Relaxed structures: R-3m Bi2Te2S(0001) on P21/c TaON(100)

5 cells of Bi2Te2S(0001) on 3 of TaON(100), with [10-10] along [011]; the film is strained by +2.1% and −2.6% in the plane and +0.0% along its normal. The learned potential PET-MAD placed the film on the substrate, for up to three pairs of terminations. DFT then relaxed up to 6 Å on each side of the interface, with the rest of the substrate held and the rest of the film rigid, and the same atoms of each slab alone.

The interface (30 Bi, 48 N, 48 O, 15 S, 48 Ta and 30 Te atoms), relaxed in r2SCAN+rVV10:
219
Lattice="5.0313 5.1739 0 -10.0627 5.1739 0 0 0 64" pbc="T T F"
O -3.683 2.797 7.515
O 1.349 2.797 7.515
O -8.894 5.383 7.515
O -3.862 5.383 7.515
O 1.169 5.383 7.515
O -3.683 7.971 7.515
Ta -4.674 3.987 8.66
Ta 0.358 3.987 8.66
Ta -7.905 6.575 8.657
Ta -2.874 6.575 8.657
Ta 2.158 6.575 8.657
Ta -4.674 9.161 8.66
N -6.296 5.346 9.248
N -1.265 5.346 9.248
N 3.767 5.346 9.248
N -1.252 2.757 9.25
N -6.283 7.931 9.25
N -1.252 7.931 9.25
N -3.812 2.645 10.003
N 1.22 2.645 10.003
N -8.768 5.233 10.002
N -3.737 5.233 10.002
N 1.295 5.233 10.002
N -3.812 7.819 10.003
Ta -0.277 1.399 10.617
Ta -7.27 3.986 10.615
Ta -2.238 3.986 10.615
Ta 2.793 3.986 10.615
Ta -5.309 6.573 10.617
Ta -0.277 6.573 10.617
O -1.636 2.288 11.743
O -5.911 4.876 11.742
O -0.88 4.875 11.742
O 4.152 4.875 11.742
O -6.667 7.462 11.743
O -1.636 7.462 11.743
O 0.857 1.373 12.396
O -3.372 3.96 12.394
O 1.659 3.96 12.394
O -4.174 6.547 12.396
O 0.858 6.547 12.396
O -3.372 9.134 12.394
Ta -2.74 2.242 13.499
Ta -4.807 4.829 13.499
Ta 0.225 4.829 13.499
Ta -7.772 7.416 13.499
Ta -2.74 7.416 13.499
Ta -4.807 10.003 13.499
N -1.29 0.995 14.23
N -6.257 3.582 14.23
N -1.226 3.582 14.23
N -6.321 6.169 14.23
N -1.29 6.169 14.23
N -6.257 8.756 14.23
N -3.805 3.473 14.79
N 1.226 3.473 14.79
N -8.773 6.06 14.79
N -3.742 6.06 14.79
N 1.29 6.06 14.79
N -3.805 8.647 14.79
Ta -0.225 2.226 15.521
Ta -7.322 4.813 15.521
Ta -2.291 4.813 15.521
Ta 2.74 4.813 15.521
Ta -5.256 7.4 15.521
Ta -0.225 7.4 15.521
O -0.864 0.496 16.645
O -1.652 3.083 16.645
O -5.895 5.67 16.645
O -0.864 5.67 16.645
O -6.683 8.257 16.645
O -1.652 8.257 16.645
O -4.168 2.208 17.263
O 0.864 2.208 17.263
O -8.411 4.795 17.263
O -3.379 4.795 17.263
O 1.652 4.795 17.263
O -4.168 7.382 17.263
Ta 0.225 0.478 18.387
Ta -2.74 3.065 18.387
Ta 2.291 3.065 18.387
Ta -4.807 5.652 18.387
Ta 0.225 5.652 18.387
Ta -2.74 8.239 18.387
N -1.29 1.818 19.118
N -6.257 4.405 19.118
N -1.226 4.405 19.118
N 3.805 4.405 19.118
N -6.321 6.992 19.118
N -1.29 6.992 19.118
N 1.29 1.709 19.678
N -3.805 4.296 19.678
N 1.226 4.296 19.678
N -3.742 6.883 19.678
N 1.29 6.883 19.678
N -3.805 9.47 19.678
Ta -5.256 3.049 20.409
Ta -0.225 3.049 20.409
Ta -7.322 5.636 20.409
Ta -2.291 5.636 20.409
Ta 2.74 5.636 20.409
Ta -5.256 8.223 20.409
O -0.858 1.322 21.524
O -6.696 3.905 21.519
O -1.659 3.907 21.522
O 3.371 3.907 21.523
O -5.885 6.495 21.521
O -0.853 6.49 21.521
O -4.155 3.02 22.16
O 0.875 3.019 22.163
O -8.425 5.606 22.165
O -3.387 5.608 22.166
O 1.64 5.604 22.163
O -4.156 8.192 22.166
Ta 0.262 1.304 23.286
Ta -2.774 3.887 23.282
Ta 2.247 3.889 23.285
Ta -4.763 6.477 23.284
Ta 0.265 6.473 23.28
Ta -2.785 9.063 23.285
N -1.278 2.653 23.909
N -6.258 5.234 23.886
N -1.227 5.231 23.911
N 3.801 5.234 23.9
N -6.314 7.822 23.902
N -1.294 7.817 23.886
N -3.74 2.542 24.631
N 1.291 2.542 24.647
N -3.798 5.129 24.648
N 1.224 5.129 24.644
N -8.841 5.129 24.651
N -3.745 7.716 24.66
Ta -2.167 1.329 25.244
Ta -5.378 3.912 25.225
Ta -7.199 6.498 25.235
Ta -2.156 6.497 25.243
Ta -0.35 3.914 25.271
Ta -5.396 9.087 25.253
O -1.021 7.578 26.34
O -1.08 2.405 26.381
O -6.482 4.984 26.351
O -1.439 5.008 26.388
O 3.55 4.995 26.36
O -6.147 7.594 26.382
Te -3.076 2.925 28.999
Te 1.034 3.905 28.967
Te -4.92 10.084 29.086
Te -5.946 6.021 29.183
Te -2.064 7.068 29.153
Bi -1.305 4.646 30.783
Bi 2.7 5.702 30.764
Bi -5.321 3.637 30.875
Bi -8.346 6.736 30.854
Bi -4.32 7.782 30.952
S 0.41 6.338 32.547
S -0.664 2.262 32.551
S -7.665 4.436 32.627
S -3.597 5.339 32.605
S -6.736 8.573 32.593
Bi -2.967 3.019 34.322
Bi 1.058 4.054 34.322
Bi -5.986 6.124 34.322
Bi -1.961 7.159 34.322
Bi -4.979 10.263 34.322
Te -5.309 3.751 36.103
Te -1.283 4.786 36.103
Te 2.742 5.821 36.103
Te -8.327 6.856 36.103
Te -4.302 7.89 36.103
Te -0.623 2.28 39.272
Te -7.667 4.35 39.272
Te -3.642 5.384 39.272
Te 0.383 6.419 39.272
Te -6.661 8.489 39.272
Bi -2.96 3.01 41.05
Bi 1.065 4.045 41.05
Bi -5.978 6.114 41.05
Bi -1.953 7.149 41.05
Bi -4.972 10.253 41.05
S -5.312 3.705 42.784
S -1.287 4.74 42.784
S 2.738 5.775 42.784
S -8.331 6.81 42.784
S -4.306 7.845 42.784
Bi -0.619 2.329 44.521
Bi -7.663 4.399 44.521
Bi -3.638 5.434 44.521
Bi 0.387 6.469 44.521
Bi -6.657 8.538 44.521
Te -2.961 3.061 46.301
Te 1.065 4.096 46.301
Te -5.979 6.166 46.301
Te -1.954 7.201 46.301
Te -4.973 10.305 46.301
Te -5.319 3.66 49.47
Te -1.294 4.694 49.47
Te 2.731 5.729 49.47
Te -8.338 6.764 49.47
Te -4.313 7.799 49.47
Bi -0.612 2.32 51.248
Bi -7.656 4.39 51.248
Bi -3.63 5.424 51.248
Bi 0.395 6.459 51.248
Bi -6.649 8.529 51.248
S -2.956 3.047 52.973
S 1.069 4.081 52.973
S -5.975 6.151 52.973
S -1.95 7.186 52.973
S -4.969 10.29 52.973
Bi -5.3 3.764 54.724
Bi -1.274 4.798 54.724
Bi 2.751 5.833 54.724
Bi -8.318 6.868 54.724
Bi -4.293 7.903 54.724
Te -0.597 2.427 56.503
Te -7.64 4.497 56.503
Te -3.615 5.532 56.503
Te 0.41 6.566 56.503
Te -6.634 8.636 56.503

The strained slab of R-3m Bi2Te2S(0001) alone (30 Bi, 15 S and 30 Te atoms), relaxed in r2SCAN+rVV10:
75
Lattice="5.0313 5.1739 0 -10.0627 5.1739 0 0 0 40.96" pbc="T T F"
Te -2.986 2.895 6.764
Te 1.039 3.929 6.763
Te -6.006 5.999 6.761
Te -1.98 7.035 6.763
Te -5.002 10.137 6.763
Bi -5.328 3.634 8.539
Bi -1.302 4.668 8.537
Bi 2.722 5.701 8.54
Bi -8.345 6.737 8.538
Bi -4.322 7.771 8.538
S -0.63 2.278 10.286
S -7.677 4.346 10.287
S -3.649 5.382 10.286
S 0.374 6.416 10.286
S -6.668 8.485 10.289
Bi -2.975 3.003 12.018
Bi 1.05 4.038 12.018
Bi -5.994 6.107 12.018
Bi -1.969 7.142 12.018
Bi -4.988 10.246 12.018
Te -5.317 3.735 13.799
Te -1.292 4.769 13.799
Te 2.733 5.804 13.799
Te -8.336 6.839 13.799
Te -4.31 7.874 13.799
Te -0.631 2.263 16.968
Te -7.675 4.333 16.968
Te -3.65 5.368 16.968
Te 0.375 6.402 16.968
Te -6.669 8.472 16.968
Bi -2.968 2.993 18.746
Bi 1.057 4.028 18.746
Bi -5.987 6.098 18.746
Bi -1.962 7.133 18.746
Bi -4.981 10.237 18.746
S -5.32 3.689 20.48
S -1.295 4.724 20.48
S 2.73 5.758 20.48
S -8.339 6.793 20.48
S -4.314 7.828 20.48
Bi -0.627 2.313 22.216
Bi -7.671 4.383 22.216
Bi -3.646 5.417 22.216
Bi 0.379 6.452 22.216
Bi -6.665 8.522 22.216
Te -2.969 3.045 23.997
Te 1.056 4.08 23.997
Te -5.988 6.149 23.997
Te -1.963 7.184 23.997
Te -4.981 10.288 23.997
Te -5.327 3.643 27.166
Te -1.302 4.678 27.166
Te 2.723 5.713 27.166
Te -8.346 6.747 27.166
Te -4.321 7.782 27.166
Bi -0.62 2.304 28.944
Bi -7.664 4.373 28.944
Bi -3.639 5.408 28.944
Bi 0.386 6.443 28.944
Bi -6.658 8.512 28.944
S -2.964 3.03 30.669
S 1.061 4.065 30.669
S -5.983 6.134 30.669
S -1.958 7.169 30.669
S -4.977 10.274 30.669
Bi -5.308 3.747 32.42
Bi -1.283 4.782 32.42
Bi 2.742 5.817 32.42
Bi -8.327 6.852 32.42
Bi -4.301 7.886 32.42
Te -0.605 2.411 34.199
Te -7.649 4.48 34.199
Te -3.624 5.515 34.199
Te 0.401 6.55 34.199
Te -6.643 8.619 34.199
